Relaxed structures from a DFT study of P on Ru's site at the top of the slip by 1/3[-12-10] on (10-10) in Ru (P63/mmc)

They can include metastable forms and reference structures, such as a clean host or a free molecule. Learned potentials proposed many of the starting structures, and made any amorphous part.

A guest at one site (PRu143), relaxed in r2SCAN with the slip held:
144
Lattice="5.4086 -8.5252 0 5.4086 8.5252 0 0.2704 0 21.2724" pbc="T T T"
Ru 5.407 -5.328 0.718
Ru 2.705 -1.066 0.717
Ru 5.41 -1.066 0.718
Ru 8.113 -1.064 0.719
Ru 2.705 3.197 0.717
Ru 5.41 3.197 0.718
Ru 8.113 3.195 0.719
Ru 5.407 7.46 0.718
Ru 4.057 -3.198 1.5
Ru 6.76 -3.196 1.5
Ru 1.348 1.066 1.495
Ru 4.06 1.066 1.496
Ru 6.76 1.066 1.5
Ru 9.465 1.066 1.502
Ru 4.057 5.33 1.5
Ru 6.76 5.327 1.5
Ru 4.058 -5.329 3.057
Ru 6.761 -5.327 3.051
Ru 1.353 -1.067 3.051
Ru 4.056 -1.068 3.052
Ru 6.759 -1.066 3.055
Ru 9.466 -1.065 3.057
Ru 4.056 3.2 3.052
Ru 6.759 3.197 3.055
Ru 2.705 -3.196 3.839
Ru 5.41 -3.199 3.839
Ru 8.113 -3.198 3.839
Ru 2.702 1.066 3.832
Ru 5.405 1.066 3.847
Ru 8.109 1.066 3.849
Ru 5.41 5.33 3.839
Ru 5.415 -7.46 3.853
Ru 5.41 -5.328 5.412
Ru 2.703 -1.067 5.4
Ru 5.412 -1.067 5.411
Ru 8.109 -1.083 5.418
Ru 2.703 3.199 5.4
Ru 5.412 3.199 5.411
Ru 8.109 3.214 5.418
Ru 5.41 7.459 5.412
Ru 4.053 1.066 6.15
Ru 4.062 -3.202 6.212
Ru 6.762 -3.199 6.217
Ru 1.354 1.066 6.177
Ru 6.754 1.066 6.217
Ru 9.459 1.066 6.197
Ru 4.062 5.333 6.212
Ru 6.762 5.33 6.217
Ru 4.059 -5.334 7.682
Ru 6.795 -5.345 7.695
Ru 4.031 -1.064 7.686
Ru 6.75 -1.064 7.687
Ru 9.467 -1.06 7.682
Ru 1.386 -1.049 7.695
Ru 4.031 3.195 7.686
Ru 6.75 3.196 7.687
P 2.761 1.066 8.39
Ru 5.36 -7.46 8.588
Ru 2.71 -3.216 8.576
Ru 5.419 -3.204 8.582
Ru 8.118 -3.178 8.576
Ru 5.37 1.066 8.617
Ru 8.111 1.066 8.564
Ru 5.419 5.335 8.582
Ru 4.321 -5.339 10.239
Ru 6.999 -5.233 10.217
Ru 1.591 -1.16 10.217
Ru 4.359 -1.135 10.232
Ru 7.037 -1.081 10.244
Ru 9.73 -1.055 10.239
Ru 7.037 3.212 10.244
Ru 4.359 3.267 10.232
Ru 2.969 1.066 10.879
Ru 5.698 -7.46 11.117
Ru 2.977 -3.211 11.136
Ru 5.671 -3.207 11.141
Ru 8.386 -3.183 11.136
Ru 5.689 1.066 11.128
Ru 8.371 1.066 11.125
Ru 5.671 5.338 11.141
Ru 5.678 -5.335 12.612
Ru 2.974 -1.055 12.554
Ru 5.682 -1.064 12.606
Ru 8.382 -1.062 12.605
Ru 2.974 3.186 12.554
Ru 5.682 3.195 12.606
Ru 8.382 3.193 12.605
Ru 5.678 7.466 12.612
Ru 4.321 1.066 13.349
Ru 4.321 -3.189 13.4
Ru 7.035 -3.206 13.398
Ru 1.63 1.066 13.362
Ru 7.034 1.066 13.397
Ru 9.735 1.066 13.384
Ru 4.321 5.321 13.4
Ru 7.035 5.337 13.398
Ru 4.326 -5.329 14.964
Ru 7.036 -5.332 14.957
Ru 1.627 -1.062 14.957
Ru 4.321 -1.06 14.955
Ru 7.033 -1.066 14.966
Ru 9.735 -1.065 14.964
Ru 4.321 3.192 14.955
Ru 7.033 3.197 14.966
Ru 5.686 -7.46 15.733
Ru 2.974 -3.193 15.748
Ru 5.679 -3.196 15.745
Ru 8.383 -3.201 15.748
Ru 2.974 1.066 15.739
Ru 5.672 1.066 15.733
Ru 8.384 1.066 15.746
Ru 5.679 5.327 15.745
Ru 5.679 -5.329 17.297
Ru 2.975 -1.065 17.3
Ru 5.678 -1.065 17.296
Ru 8.383 -1.065 17.301
Ru 2.975 3.196 17.3
Ru 5.678 3.196 17.296
Ru 8.383 3.196 17.301
Ru 5.679 7.46 17.297
Ru 4.327 -3.197 18.082
Ru 7.03 -3.196 18.083
Ru 1.623 1.066 18.077
Ru 4.328 1.066 18.079
Ru 7.029 1.066 18.08
Ru 9.737 1.066 18.081
Ru 4.327 5.329 18.082
Ru 7.03 5.328 18.083
Ru 4.328 -5.328 19.647
Ru 7.032 -5.328 19.647
Ru 1.623 -1.066 19.647
Ru 4.326 -1.066 19.646
Ru 7.03 -1.065 19.647
Ru 9.737 -1.065 19.647
Ru 4.326 3.197 19.646
Ru 7.03 3.196 19.647
Ru 5.682 -7.46 20.423
Ru 2.975 -3.197 20.423
Ru 5.679 -3.197 20.424
Ru 8.383 -3.196 20.423
Ru 2.975 1.066 20.422
Ru 5.676 1.066 20.423
Ru 8.383 1.066 20.42
Ru 5.679 5.328 20.424

A guest at one site (PRu143), relaxed in r2SCAN with the slip held:
144
Lattice="5.4086 -8.5252 0 5.4086 8.5252 0 0.2704 0 21.2724" pbc="T T T"
Ru 5.408 -5.328 0.715
Ru 2.706 -1.068 0.719
Ru 5.407 -1.064 0.719
Ru 8.114 -1.063 0.719
Ru 2.705 3.197 0.718
Ru 5.409 3.197 0.718
Ru 8.111 3.197 0.722
Ru 5.407 7.458 0.719
Ru 4.056 -3.199 1.504
Ru 6.761 -3.197 1.501
Ru 1.353 1.066 1.501
Ru 4.058 1.067 1.501
Ru 6.759 1.067 1.501
Ru 9.465 1.068 1.504
Ru 4.058 5.326 1.501
Ru 6.759 5.327 1.501
Ru 4.069 -5.328 3.072
Ru 6.759 -5.328 3.06
Ru 1.355 -1.066 3.054
Ru 4.058 -1.064 3.056
Ru 6.763 -1.065 3.054
Ru 9.466 -1.067 3.056
Ru 4.042 3.197 3.07
Ru 6.756 3.197 3.053
Ru 5.413 -7.461 3.837
Ru 2.704 -3.196 3.836
Ru 5.413 -3.195 3.837
Ru 8.111 -3.191 3.839
Ru 2.702 1.06 3.839
Ru 5.406 1.068 3.842
Ru 8.113 1.065 3.836
Ru 5.406 5.326 3.842
Ru 5.378 -5.328 5.398
Ru 2.707 -1.068 5.417
Ru 5.415 -1.072 5.403
Ru 8.116 -1.064 5.417
Ru 2.739 3.197 5.369
Ru 5.399 3.197 5.44
Ru 8.1 3.197 5.4
Ru 5.415 7.465 5.403
Ru 4.05 -3.199 6.197
Ru 4.06 1.053 6.205
Ru 6.757 1.057 6.205
Ru 9.459 1.068 6.197
Ru 4.06 5.341 6.205
Ru 6.757 5.337 6.205
Ru 6.767 -3.231 6.25
Ru 1.359 1.099 6.25
P 6.825 -5.328 7.629
Ru 4.013 -5.328 7.67
Ru 1.336 -1.064 7.686
Ru 4.107 -1.092 7.667
Ru 6.745 -1.067 7.686
Ru 9.516 -1.04 7.667
Ru 3.946 3.197 7.707
Ru 6.78 3.197 7.671
Ru 5.403 -7.369 8.57
Ru 5.403 -3.287 8.57
Ru 2.689 -3.162 8.568
Ru 8.152 -3.045 8.575
Ru 2.744 0.913 8.575
Ru 8.098 1.03 8.568
Ru 5.39 1.106 8.563
Ru 5.39 5.288 8.563
Ru 6.995 -5.328 10.041
Ru 4.327 -5.328 10.238
Ru 1.629 -1.081 10.239
Ru 4.318 -1.071 10.22
Ru 7.038 -1.051 10.239
Ru 9.727 -1.061 10.22
Ru 4.368 3.197 10.248
Ru 7.029 3.197 10.234
Ru 5.683 -7.456 11.109
Ru 2.974 -3.196 11.123
Ru 5.683 -3.201 11.109
Ru 8.381 -3.204 11.108
Ru 2.973 1.073 11.108
Ru 5.677 1.071 11.122
Ru 8.383 1.065 11.123
Ru 5.677 5.323 11.122
Ru 5.683 -5.328 12.594
Ru 2.972 -1.062 12.596
Ru 5.681 -1.069 12.583
Ru 8.381 -1.069 12.596
Ru 2.968 3.197 12.561
Ru 5.683 3.197 12.606
Ru 8.383 3.197 12.592
Ru 5.681 7.463 12.583
Ru 4.328 -3.195 13.386
Ru 7.032 -3.203 13.388
Ru 1.623 1.072 13.388
Ru 4.325 1.064 13.383
Ru 7.031 1.063 13.392
Ru 9.737 1.063 13.386
Ru 4.325 5.329 13.383
Ru 7.031 5.331 13.392
Ru 4.333 -5.328 14.954
Ru 7.031 -5.328 14.961
Ru 1.622 -1.065 14.959
Ru 4.328 -1.065 14.96
Ru 7.03 -1.066 14.959
Ru 9.736 -1.066 14.96
Ru 4.319 3.197 14.951
Ru 7.034 3.197 14.961
Ru 5.68 -7.46 15.744
Ru 2.977 -3.197 15.744
Ru 5.68 -3.196 15.744
Ru 8.382 -3.197 15.743
Ru 2.973 1.066 15.743
Ru 5.677 1.067 15.744
Ru 8.385 1.066 15.744
Ru 5.677 5.327 15.744
Ru 5.678 -5.328 17.298
Ru 2.975 -1.066 17.298
Ru 5.679 -1.065 17.3
Ru 8.383 -1.065 17.298
Ru 2.976 3.197 17.298
Ru 5.678 3.197 17.3
Ru 8.383 3.197 17.301
Ru 5.679 7.459 17.3
Ru 4.326 -3.197 18.082
Ru 7.032 -3.196 18.08
Ru 1.623 1.065 18.08
Ru 4.327 1.066 18.081
Ru 7.031 1.066 18.078
Ru 9.735 1.066 18.082
Ru 4.327 5.328 18.081
Ru 7.031 5.327 18.078
Ru 4.331 -5.328 19.65
Ru 7.031 -5.328 19.648
Ru 1.623 -1.067 19.646
Ru 4.327 -1.066 19.648
Ru 7.031 -1.065 19.646
Ru 9.736 -1.065 19.648
Ru 4.323 3.197 19.649
Ru 7.031 3.197 19.645
Ru 5.68 -7.461 20.423
Ru 2.976 -3.198 20.425
Ru 5.68 -3.196 20.423
Ru 8.382 -3.196 20.424
Ru 2.973 1.065 20.424
Ru 5.678 1.066 20.425
Ru 8.385 1.066 20.425
Ru 5.678 5.328 20.425

A guest at one site (PRu143), relaxed in r2SCAN with the slip held:
144
Lattice="5.4086 -8.5252 0 5.4086 8.5252 0 0.2704 0 21.2724" pbc="T T T"
Ru 5.408 -5.327 0.716
Ru 2.705 -1.067 0.716
Ru 5.408 -1.064 0.716
Ru 8.114 -1.064 0.717
Ru 2.705 3.199 0.716
Ru 5.408 3.195 0.716
Ru 8.114 3.196 0.717
Ru 5.408 7.458 0.716
Ru 4.056 -3.196 1.497
Ru 6.76 -3.196 1.5
Ru 1.352 1.066 1.499
Ru 4.052 1.066 1.512
Ru 6.761 1.066 1.501
Ru 9.47 1.066 1.513
Ru 4.056 5.328 1.497
Ru 6.76 5.328 1.5
Ru 4.054 -5.329 3.047
Ru 6.76 -5.323 3.044
Ru 1.352 -1.071 3.044
Ru 4.06 -1.065 3.047
Ru 9.462 -1.065 3.047
Ru 4.06 3.196 3.047
Ru 6.761 -1.069 3.055
Ru 6.761 3.2 3.055
Ru 5.416 -7.46 3.828
Ru 2.707 -3.195 3.834
Ru 5.406 -3.199 3.834
Ru 8.115 -3.199 3.834
Ru 2.698 1.066 3.826
Ru 5.406 1.066 3.843
Ru 8.115 1.066 3.842
Ru 5.406 5.33 3.834
Ru 5.4 -5.326 5.409
Ru 2.714 -1.069 5.408
Ru 5.414 -1.075 5.408
Ru 8.107 -1.075 5.408
Ru 2.714 3.2 5.408
Ru 5.414 3.207 5.408
Ru 8.107 3.207 5.408
Ru 5.4 7.457 5.409
P 1.357 1.066 6.05
Ru 4.055 -3.198 6.206
Ru 6.759 -3.229 6.207
Ru 4.092 1.066 6.218
Ru 6.761 1.066 6.206
Ru 9.43 1.066 6.218
Ru 4.055 5.329 6.206
Ru 6.759 5.361 6.207
Ru 6.763 -5.414 7.636
Ru 1.355 -0.98 7.636
Ru 4.045 -5.326 7.684
Ru 4.064 -1.074 7.679
Ru 6.762 -1.085 7.678
Ru 9.454 -1.068 7.684
Ru 4.064 3.205 7.679
Ru 6.762 3.217 7.678
Ru 5.422 -7.46 8.587
Ru 2.698 -3.172 8.557
Ru 5.404 -3.218 8.559
Ru 8.106 -3.221 8.557
Ru 2.703 1.066 8.597
Ru 5.428 1.066 8.575
Ru 8.104 1.066 8.572
Ru 5.404 5.35 8.559
Ru 4.324 -5.299 10.238
Ru 7.029 -5.344 10.221
Ru 4.331 -1.086 10.232
Ru 9.733 -1.095 10.238
Ru 1.62 -1.05 10.221
Ru 7.033 -1.047 10.232
Ru 4.331 3.217 10.232
Ru 7.033 3.179 10.232
Ru 5.656 -7.46 11.118
Ru 2.967 -3.197 11.118
Ru 5.69 -3.194 11.12
Ru 8.376 -3.196 11.118
Ru 2.991 1.066 11.106
Ru 5.669 1.066 11.125
Ru 8.393 1.066 11.121
Ru 5.69 5.325 11.12
Ru 5.678 -5.327 12.592
Ru 2.976 -1.065 12.589
Ru 5.678 -1.064 12.599
Ru 8.384 -1.066 12.598
Ru 2.976 3.196 12.589
Ru 5.678 3.195 12.599
Ru 8.384 3.197 12.598
Ru 5.678 7.459 12.592
Ru 4.327 -3.196 13.39
Ru 7.032 -3.198 13.392
Ru 1.622 1.066 13.377
Ru 4.327 1.066 13.399
Ru 7.032 1.066 13.389
Ru 9.733 1.066 13.399
Ru 4.327 5.328 13.39
Ru 7.032 5.329 13.392
Ru 4.327 -5.327 14.964
Ru 7.031 -5.329 14.96
Ru 1.623 -1.065 14.96
Ru 4.327 -1.066 14.964
Ru 7.031 -1.067 14.965
Ru 9.736 -1.066 14.964
Ru 4.327 3.197 14.964
Ru 7.031 3.198 14.965
Ru 5.68 -7.46 15.745
Ru 2.974 -3.196 15.746
Ru 5.68 -3.198 15.747
Ru 8.383 -3.198 15.746
Ru 2.973 1.066 15.746
Ru 5.678 1.066 15.747
Ru 8.384 1.066 15.748
Ru 5.68 5.329 15.747
Ru 5.679 -5.328 17.3
Ru 2.974 -1.066 17.3
Ru 5.679 -1.066 17.301
Ru 8.384 -1.066 17.3
Ru 2.974 3.197 17.3
Ru 5.679 3.197 17.301
Ru 8.384 3.197 17.3
Ru 5.679 7.46 17.3
Ru 4.327 -3.197 18.082
Ru 7.031 -3.198 18.08
Ru 1.622 1.066 18.081
Ru 4.326 1.066 18.082
Ru 7.031 1.066 18.081
Ru 9.736 1.066 18.081
Ru 4.327 5.328 18.082
Ru 7.031 5.329 18.08
Ru 4.327 -5.329 19.648
Ru 7.031 -5.328 19.647
Ru 1.623 -1.066 19.647
Ru 4.326 -1.065 19.648
Ru 7.031 -1.065 19.648
Ru 9.736 -1.065 19.648
Ru 4.326 3.197 19.648
Ru 7.031 3.196 19.648
Ru 5.679 -7.46 20.422
Ru 2.975 -3.198 20.422
Ru 5.678 -3.196 20.422
Ru 8.384 -3.196 20.422
Ru 2.974 1.066 20.422
Ru 5.679 1.066 20.424
Ru 8.384 1.066 20.425
Ru 5.678 5.328 20.422

A guest at one site (PRu143), relaxed in r2SCAN with the slip held:
144
Lattice="5.4086 -8.5252 0 5.4086 8.5252 0 0.2704 0 21.2724" pbc="T T T"
Ru 5.387 -5.328 0.699
Ru 5.409 -1.066 0.713
Ru 8.113 -1.084 0.716
Ru 2.704 -1.047 0.716
Ru 5.43 3.197 0.698
Ru 8.113 3.197 0.717
Ru 5.409 7.46 0.713
P 2.704 3.197 0.758
Ru 4.053 -3.193 1.496
Ru 6.769 -3.201 1.489
Ru 1.36 1.069 1.489
Ru 4.048 1.069 1.488
Ru 6.764 1.061 1.496
Ru 9.462 1.061 1.496
Ru 4.048 5.324 1.488
Ru 6.764 5.332 1.496
Ru 4.054 -5.328 3.049
Ru 1.353 -1.066 3.048
Ru 4.056 -1.066 3.048
Ru 6.761 -1.066 3.048
Ru 9.465 -1.066 3.048
Ru 6.763 3.197 3.049
Ru 6.769 -5.328 3.059
Ru 4.047 3.197 3.058
Ru 5.406 -7.46 3.833
Ru 2.704 -3.188 3.829
Ru 5.406 -3.197 3.833
Ru 8.113 -3.195 3.836
Ru 2.704 1.063 3.836
Ru 5.411 1.066 3.833
Ru 8.113 1.057 3.829
Ru 5.411 5.328 3.833
Ru 5.417 -5.328 5.387
Ru 2.704 -1.064 5.403
Ru 5.408 -1.066 5.406
Ru 8.113 -1.068 5.403
Ru 2.705 3.197 5.407
Ru 5.4 3.197 5.387
Ru 8.113 3.197 5.398
Ru 5.408 7.46 5.406
Ru 4.058 -3.196 6.2
Ru 6.759 -3.196 6.201
Ru 1.351 1.065 6.201
Ru 4.058 1.065 6.202
Ru 6.759 1.066 6.2
Ru 9.467 1.065 6.2
Ru 4.058 5.329 6.202
Ru 6.759 5.328 6.2
Ru 4.058 -5.328 7.668
Ru 6.759 -5.328 7.674
Ru 1.353 -1.066 7.675
Ru 4.055 -1.066 7.675
Ru 6.762 -1.065 7.675
Ru 9.464 -1.065 7.675
Ru 4.058 3.197 7.673
Ru 6.761 3.197 7.668
Ru 5.408 -7.459 8.563
Ru 2.705 -3.201 8.562
Ru 5.408 -3.197 8.563
Ru 8.112 -3.199 8.564
Ru 2.704 1.068 8.564
Ru 5.409 1.068 8.563
Ru 8.113 1.07 8.562
Ru 5.409 5.325 8.563
Ru 4.327 -5.328 10.23
Ru 7.031 -5.328 10.231
Ru 1.622 -1.064 10.233
Ru 4.328 -1.065 10.233
Ru 7.031 -1.067 10.233
Ru 9.737 -1.066 10.233
Ru 4.328 3.197 10.23
Ru 7.029 3.197 10.231
Ru 5.678 -7.459 11.121
Ru 2.975 -3.197 11.118
Ru 5.678 -3.197 11.121
Ru 8.384 -3.198 11.121
Ru 2.975 1.067 11.121
Ru 5.679 1.066 11.121
Ru 8.383 1.066 11.118
Ru 5.679 5.328 11.121
Ru 5.679 -5.328 12.596
Ru 2.975 -1.065 12.594
Ru 5.679 -1.066 12.596
Ru 8.383 -1.066 12.594
Ru 2.975 3.197 12.597
Ru 5.678 3.197 12.597
Ru 8.383 3.197 12.593
Ru 5.679 7.46 12.596
Ru 4.326 -3.197 13.391
Ru 7.032 -3.196 13.389
Ru 1.623 1.065 13.389
Ru 4.326 1.065 13.39
Ru 7.031 1.065 13.391
Ru 9.735 1.066 13.391
Ru 4.326 5.329 13.39
Ru 7.031 5.329 13.391
Ru 4.327 -5.328 14.966
Ru 7.033 -5.328 14.963
Ru 1.622 -1.067 14.964
Ru 4.327 -1.067 14.964
Ru 7.03 -1.064 14.964
Ru 9.736 -1.064 14.964
Ru 4.325 3.197 14.963
Ru 7.031 3.197 14.965
Ru 5.679 -7.456 15.749
Ru 2.975 -3.198 15.746
Ru 5.679 -3.2 15.749
Ru 8.383 -3.196 15.747
Ru 2.975 1.065 15.747
Ru 5.68 1.069 15.749
Ru 8.383 1.067 15.746
Ru 5.68 5.325 15.749
Ru 5.689 -5.328 17.324
Ru 2.975 -1.066 17.298
Ru 5.679 -1.066 17.299
Ru 8.383 -1.066 17.298
Ru 2.975 3.197 17.301
Ru 5.669 3.197 17.324
Ru 8.383 3.197 17.293
Ru 5.679 7.459 17.299
Ru 4.327 -3.196 18.081
Ru 7.032 -3.195 18.08
Ru 1.624 1.063 18.08
Ru 4.326 1.063 18.08
Ru 7.031 1.064 18.081
Ru 9.736 1.065 18.081
Ru 4.326 5.33 18.08
Ru 7.031 5.329 18.081
Ru 4.326 -5.328 19.646
Ru 7.011 -5.328 19.646
Ru 1.623 -1.066 19.648
Ru 4.327 -1.065 19.648
Ru 7.031 -1.066 19.648
Ru 9.735 -1.066 19.648
Ru 4.347 3.197 19.644
Ru 7.031 3.197 19.646
Ru 5.672 -7.471 20.42
Ru 2.975 -3.19 20.423
Ru 5.672 -3.185 20.42
Ru 8.383 -3.204 20.439
Ru 2.975 1.073 20.439
Ru 5.686 1.054 20.42
Ru 8.383 1.059 20.423
Ru 5.686 5.339 20.42

A guest at one site (PRu143), relaxed in r2SCAN with the slip held:
144
Lattice="5.4086 -8.5252 0 5.4086 8.5252 0 0.2704 0 21.2724" pbc="T T T"
Ru 5.411 -5.328 0.733
Ru 2.705 -1.064 0.713
Ru 5.408 -1.068 0.713
Ru 8.114 -1.067 0.713
Ru 2.701 3.197 0.732
Ru 5.41 3.197 0.714
Ru 8.112 3.197 0.714
Ru 5.408 7.462 0.713
Ru 4.053 -3.196 1.497
Ru 6.761 -3.196 1.499
Ru 1.352 1.064 1.499
Ru 4.06 1.064 1.497
Ru 6.761 1.056 1.494
Ru 9.462 1.065 1.497
Ru 4.06 5.33 1.497
Ru 6.761 5.337 1.494
Ru 4.067 -5.328 3.029
Ru 1.352 -1.063 3.047
Ru 6.761 -1.069 3.047
Ru 4.045 3.197 3.028
Ru 6.761 3.197 3.047
Ru 6.761 -5.328 3.052
Ru 4.057 -1.066 3.05
Ru 9.465 -1.065 3.05
Ru 5.408 -7.462 3.833
Ru 2.706 -3.198 3.832
Ru 5.408 -3.195 3.833
Ru 8.114 -3.195 3.833
Ru 2.705 1.064 3.833
Ru 5.407 1.067 3.831
Ru 8.114 1.067 3.832
Ru 5.407 5.327 3.831
Ru 5.406 -5.328 5.408
Ru 2.705 -1.066 5.406
Ru 5.407 -1.065 5.406
Ru 8.114 -1.065 5.406
Ru 2.707 3.197 5.407
Ru 5.41 3.197 5.403
Ru 8.111 3.197 5.405
Ru 5.407 7.459 5.406
Ru 4.056 -3.197 6.202
Ru 6.761 -3.196 6.199
Ru 1.352 1.065 6.199
Ru 4.056 1.066 6.202
Ru 6.761 1.066 6.197
Ru 9.465 1.066 6.202
Ru 4.056 5.328 6.202
Ru 6.761 5.328 6.197
Ru 4.055 -5.328 7.676
Ru 6.761 -5.328 7.674
Ru 1.353 -1.064 7.677
Ru 4.057 -1.065 7.676
Ru 6.761 -1.067 7.677
Ru 9.465 -1.066 7.676
Ru 4.057 3.197 7.675
Ru 6.76 3.197 7.675
Ru 5.41 -7.459 8.564
Ru 2.704 -3.197 8.563
Ru 5.41 -3.198 8.564
Ru 8.111 -3.199 8.565
Ru 2.703 1.068 8.565
Ru 5.409 1.066 8.564
Ru 8.112 1.066 8.563
Ru 5.409 5.328 8.564
Ru 4.328 -5.328 10.235
Ru 7.032 -5.328 10.234
Ru 1.622 -1.067 10.231
Ru 4.327 -1.066 10.233
Ru 7.03 -1.064 10.231
Ru 9.735 -1.065 10.233
Ru 4.326 3.197 10.234
Ru 7.032 3.197 10.23
Ru 5.679 -7.461 11.121
Ru 2.975 -3.198 11.121
Ru 5.679 -3.196 11.121
Ru 8.384 -3.196 11.121
Ru 2.975 1.064 11.121
Ru 5.678 1.066 11.122
Ru 8.384 1.066 11.121
Ru 5.678 5.328 11.122
Ru 5.682 -5.328 12.595
Ru 2.976 -1.067 12.596
Ru 5.678 -1.065 12.597
Ru 8.384 -1.065 12.596
Ru 2.972 3.197 12.594
Ru 5.682 3.197 12.598
Ru 8.38 3.197 12.6
Ru 5.678 7.459 12.597
Ru 4.326 -3.2 13.393
Ru 7.031 -3.196 13.391
Ru 1.623 1.064 13.391
Ru 4.328 1.069 13.393
Ru 7.031 1.065 13.391
Ru 9.734 1.069 13.393
Ru 4.328 5.325 13.393
Ru 7.031 5.328 13.391
Ru 4.338 -5.328 14.984
Ru 7.031 -5.328 14.966
Ru 1.623 -1.067 14.962
Ru 4.327 -1.065 14.962
Ru 7.031 -1.065 14.962
Ru 9.735 -1.066 14.962
Ru 4.316 3.197 14.984
Ru 7.031 3.197 14.956
Ru 5.68 -7.462 15.746
Ru 2.975 -3.197 15.746
Ru 5.68 -3.194 15.746
Ru 8.382 -3.195 15.746
Ru 2.974 1.063 15.746
Ru 5.679 1.065 15.746
Ru 8.384 1.065 15.746
Ru 5.679 5.329 15.746
Ru 5.66 -5.328 17.3
Ru 2.976 -1.067 17.301
Ru 5.678 -1.064 17.301
Ru 8.384 -1.064 17.301
Ru 2.995 3.197 17.299
Ru 5.68 3.197 17.3
Ru 8.383 3.197 17.3
Ru 5.678 7.458 17.301
Ru 4.32 -3.185 18.081
Ru 7.031 -3.198 18.092
Ru 1.623 1.067 18.092
Ru 4.334 1.054 18.081
Ru 7.031 1.059 18.083
Ru 9.728 1.054 18.081
Ru 4.334 5.34 18.081
Ru 7.031 5.335 18.083
Ru 4.306 -5.328 19.631
P 7.03 -5.328 19.629
Ru 4.327 -1.066 19.645
Ru 7.031 -1.085 19.648
Ru 9.736 -1.066 19.645
Ru 1.623 -1.046 19.648
Ru 4.348 3.197 19.631
Ru 7.031 3.197 19.648
Ru 5.689 -7.448 20.415
Ru 2.97 -3.192 20.421
Ru 5.689 -3.208 20.415
Ru 8.373 -3.208 20.415
Ru 2.965 1.077 20.415
Ru 5.683 1.061 20.421
Ru 8.379 1.06 20.421
Ru 5.683 5.333 20.421
